Relaxed surfaces of MgB2O4 (Pbcn)

Miller indices refer to the conventional cell with roughly a = 11.2 Å, b = 4.2 Å, c = 5.5 Å. A slab's termination, or an adsorbate's site, needn't be the most stable one. Unless it was free, the lattice is the bulk crystal's, which may come from another functional.

A (101) slab (24 B, 12 Mg and 48 O atoms), relaxed in r2SCAN+rVV10:
84
Lattice="4.3007 0 0 0 12.3933 0 0 0 29.1405" pbc="T T F"
O 1.448 7.259 7.075
B 2.775 7.57 7.387
O 3.225 8.792 7.536
O 3.586 6.399 7.633
O 1.258 3.363 7.885
B 0.668 6.528 7.922
B 0.778 2.289 8.45
Mg 2.673 4.601 8.41
O 3.682 2.141 8.623
Mg 3.391 10.273 8.693
B 2.91 1.025 8.896
O 1.527 1.21 9.003
O 1.174 5.885 8.983
O 3.399 12.193 9.138
O 0.918 10.309 9.591
O 2.759 9.062 10.246
B 1.364 9.188 10.171
O 3.04 4.509 10.339
Mg 0.561 12.074 10.583
O 0.606 8.145 10.652
B 3.527 8.034 10.813
Mg 1.498 5.731 10.892
B 3.557 3.514 11.033
O 0.648 3.466 11.21
O 3.017 7.008 11.456
B 1.415 2.354 11.566
O 2.8 2.524 11.664
O 0.897 1.17 11.847
O 3.427 11.677 12.012
O 1.545 10.355 12.481
B 2.934 10.535 12.482
O 1.184 5.703 12.86
O 3.698 9.477 12.976
B 0.784 9.377 13.12
Mg 3.769 0.849 13.262
Mg 2.657 6.949 13.387
B 0.681 4.721 13.589
O 3.591 4.66 13.745
O 1.281 8.369 13.826
B 2.835 3.559 14.158
O 1.444 3.74 14.234
O 3.356 2.392 14.495
O 0.945 0.59 14.645
O 2.857 11.635 14.907
B 1.465 11.816 14.982
O 3.02 7.006 15.314
O 0.71 10.715 15.395
B 3.62 10.654 15.551
Mg 1.643 8.426 15.754
Mg 0.532 2.133 15.879
B 3.516 5.998 16.021
O 0.603 5.898 16.165
O 3.116 9.672 16.281
B 1.366 4.84 16.659
O 2.755 5.02 16.659
O 0.874 3.698 17.129
O 3.404 1.812 17.294
O 1.5 0.458 17.476
B 2.886 0.627 17.575
O 1.284 8.367 17.685
O 3.653 11.91 17.931
B 0.744 11.861 18.107
Mg 2.803 9.644 18.249
B 0.773 7.341 18.327
O 3.694 7.23 18.489
Mg 3.74 3.301 18.557
O 1.261 10.866 18.802
O 1.541 6.313 18.894
B 2.936 6.187 18.97
O 3.383 5.066 19.55
O 0.902 3.183 20.002
O 2.773 1.772 20.138
B 1.391 1.956 20.245
O 3.127 9.49 20.157
Mg 0.91 5.102 20.448
O 0.619 0.841 20.518
B 3.522 0.692 20.691
Mg 1.628 10.774 20.731
B 3.633 8.847 21.218
O 3.043 12.012 21.255
O 0.714 8.976 21.508
O 1.076 6.583 21.604
B 1.526 7.805 21.753
O 2.853 8.116 22.066

A (001) slab (16 B, 8 Mg and 32 O atoms), relaxed in r2SCAN+rVV10 with the first 16 atoms held:
56
Lattice="4.3007 0 0 0 11.038 0 0 0 24.9327" pbc="T T F"
Mg 2.716 0 11.057
Mg 0.566 5.519 11.057
O 3.657 2.245 11.798
O 1.507 3.274 11.798
B 0.745 2.11 11.928
B 2.896 3.409 11.928
O 1.25 0.905 12.137
O 3.401 4.614 12.137
O 0.9 6.424 12.795
O 3.05 10.133 12.795
B 1.405 7.629 13.005
B 3.555 8.928 13.005
O 2.794 7.764 13.135
O 0.643 8.793 13.135
Mg 1.585 0 13.875
Mg 3.735 5.519 13.875
B 1.86 7.594 7.343
B 4.01 8.963 7.343
O 1.404 6.365 7.388
O 3.267 7.767 7.369
O 1.117 8.79 7.369
O 3.555 10.192 7.388
Mg 3.976 5.832 8.227
Mg 1.826 10.725 8.227
O 0.48 2.25 8.617
O 2.63 3.269 8.617
B 3.408 2.139 8.872
B 1.258 3.38 8.872
O 2.894 0.99 9.316
O 0.743 4.529 9.316
O 3.413 6.457 9.998
O 1.263 10.1 9.998
B 2.894 7.643 10.252
B 0.744 8.914 10.252
O 1.505 7.752 10.375
O 3.655 8.805 10.375
O 0.645 2.233 14.558
O 2.796 3.286 14.558
B 3.557 2.124 14.68
B 1.406 3.395 14.68
O 3.038 0.938 14.934
O 0.888 4.581 14.934
O 3.557 6.508 15.617
O 1.407 10.048 15.617
B 3.043 7.658 16.061
B 0.893 8.899 16.061
O 1.671 7.769 16.316
O 3.821 8.788 16.316
Mg 2.475 0.313 16.706
Mg 0.325 5.206 16.706
O 0.746 0.846 17.545
O 2.896 4.673 17.545
B 0.291 2.075 17.589
O 3.184 2.248 17.564
O 1.033 3.271 17.564
B 2.441 3.444 17.589

A (010) slab (24 B, 12 Mg and 48 O atoms), relaxed in r2SCAN+rVV10:
84
Lattice="5.6354 0 0 0 11.038 0 0 0 26.0908" pbc="T T F"
O 1.328 3.01 7.237
O 1.49 8.028 7.237
O 0.115 0.912 7.473
O 2.703 10.126 7.473
B 2.619 3.311 7.613
B 0.199 7.727 7.613
O 3.042 4.572 7.677
O 5.411 6.466 7.677
B 0.672 1.982 7.932
B 2.145 9.056 7.932
Mg 4.227 0 8.137
O 3.361 2.238 8.145
O 5.092 8.8 8.145
Mg 1.409 5.519 8.184
Mg 4.227 5.519 8.973
O 0.707 2.16 9.39
O 2.111 8.878 9.39
B 3.325 2.1 9.516
O 0.262 4.527 9.505
O 2.555 6.51 9.505
B 5.128 8.938 9.516
O 3.244 0.849 9.993
O 5.209 10.189 9.993
B 0.505 3.345 10.081
B 2.313 7.693 10.081
Mg 1.409 0 10.327
O 3.397 3.259 10.27
O 5.057 7.779 10.27
O 0.6 3.277 11.491
O 2.217 7.761 11.491
Mg 4.227 0 11.592
B 3.327 3.415 11.651
B 5.126 7.623 11.651
O 0.353 0.895 11.815
O 2.465 10.143 11.815
O 3.114 4.614 12.16
O 5.339 6.424 12.16
B 0.525 2.128 12.278
B 2.293 8.91 12.278
O 3.492 2.26 12.423
O 4.962 8.778 12.423
Mg 1.409 5.519 12.52
Mg 4.227 5.519 13.571
O 0.674 2.26 13.668
O 2.144 8.778 13.668
B 3.342 2.128 13.813
B 5.111 8.91 13.813
O 0.296 4.614 13.931
O 2.521 6.424 13.931
O 3.171 0.895 14.276
O 5.282 10.143 14.276
B 0.509 3.415 14.44
B 2.309 7.623 14.44
Mg 1.409 0 14.499
O 3.418 3.277 14.6
O 5.035 7.761 14.6
Mg 4.227 0 15.764
O 0.579 3.259 15.821
O 2.239 7.779 15.821
B 3.322 3.345 16.009
B 5.131 7.693 16.009
O 0.427 0.849 16.097
O 2.391 10.189 16.097
B 0.507 2.1 16.575
O 3.08 4.527 16.586
O 5.373 6.51 16.586
B 2.311 8.938 16.575
O 3.524 2.16 16.7
O 4.929 8.878 16.7
Mg 1.409 5.519 17.117
O 0.543 2.238 17.946
Mg 4.227 5.519 17.906
O 2.275 8.8 17.946
Mg 1.409 0 17.954
B 3.49 1.982 18.159
B 4.963 9.056 18.159
O 0.224 4.572 18.413
O 2.594 6.466 18.413
B 5.437 3.311 18.478
B 3.017 7.727 18.478
O 2.932 0.912 18.618
O 5.521 10.126 18.618
O 4.146 3.01 18.854
O 4.308 8.028 18.854
